Relaxed structures from a DFT study of the aqueous oxidation of the Ge-H bond of GeH(SiH3)F-H (a cluster model of SiGe) by peracetic acid; 3 further explicit waters

They can include metastable forms and fragments. Learned potentials proposed many of the starting structures.

The reactants' complex (2 C, 1 F, 1 Ge, 15 H, 6 O and 1 Si atoms, singlet), relaxed in B3LYP-D4 in a continuum of water:
26
pbc="F F F"
F 2.469 -1.585 -2.211
Ge 1.319 -1.559 -0.754
Si -0.652 -2.379 -1.829
H 1.436 -0.081 -0.373
O -1.901 0.527 0.769
O -1.642 0.675 -0.628
C -0.809 1.701 -0.913
C -0.571 1.784 -2.389
O -0.317 2.423 -0.07
O 1.275 -0.134 3.204
O -0.198 -1.375 1.362
O 0.045 2.244 2.708
H 2.082 -2.506 0.183
H -1.789 -2.501 -0.887
H -0.337 -3.719 -2.39
H -1.014 -1.47 -2.945
H 0.577 3.039 2.867
H -0.447 2.837 -2.675
H 0.369 1.249 -2.603
H -1.381 1.315 -2.961
H -1.279 -0.232 1.016
H 0.904 0.773 3.05
H 2.204 -0.079 2.934
H -0.564 -2.208 1.698
H 0.38 -1.003 2.087
H -0.16 2.265 1.748

The products' complex (2 C, 1 F, 1 Ge, 15 H, 6 O and 1 Si atoms, singlet), relaxed in B3LYP-D4 in a continuum of water:
26
pbc="F F F"
F -0.546 1.111 -3.625
Ge 0.237 0.308 -2.178
Si 0.414 -1.983 -2.84
H -0.712 1.636 0.256
O -1.023 0.691 -0.941
O 1.158 1.217 1.714
C 0.363 2.152 1.822
C 0.455 3.181 2.911
O -0.644 2.34 0.996
O -2.442 -1.383 0.005
O -0.312 -2.764 1.011
O 1.351 -0.851 -0.022
H 1.409 1.263 -1.938
H 1.821 -2.413 -2.662
H 0.024 -2.098 -4.267
H -0.491 -2.798 -1.999
H -1.563 -0.093 -0.639
H 0.531 4.184 2.463
H -0.469 3.159 3.51
H 1.322 2.988 3.553
H -2.84 -1.919 -0.698
H -1.733 -1.955 0.396
H -0.25 -2.739 1.978
H 0.366 -2.118 0.692
H 1.275 -0.081 0.597
H 2.3 -1.036 -0.095

An intermediate (2 C, 1 F, 1 Ge, 15 H, 6 O and 1 Si atoms, singlet), relaxed in B3LYP-D4 in a continuum of water:
26
pbc="F F F"
F 0.325 -2.976 -0.363
Ge 0.084 -1.682 1.03
Si 2.244 -0.693 0.775
H -1.172 -1.045 0.434
O 0.48 0.44 -2.875
O -0.835 0.643 -2.35
C -0.841 1.334 -1.193
C -2.243 1.568 -0.721
O 0.171 1.714 -0.637
O 0.55 -2.169 -2.879
O -0.399 -0.19 2.817
O -0.061 2.376 2.049
H -0.151 -2.716 2.136
H 3.235 -1.603 1.408
H 2.331 0.635 1.423
H 2.564 -0.579 -0.668
H 0.009 2.25 1.076
H -2.432 2.653 -0.737
H -2.982 1.053 -1.347
H -2.317 1.222 0.32
H 0.53 -0.575 -2.876
H 1.39 -2.508 -3.224
H 0.494 -2.5 -1.949
H 0.165 -0.339 3.592
H -0.283 0.771 2.583
H -0.856 2.915 2.177
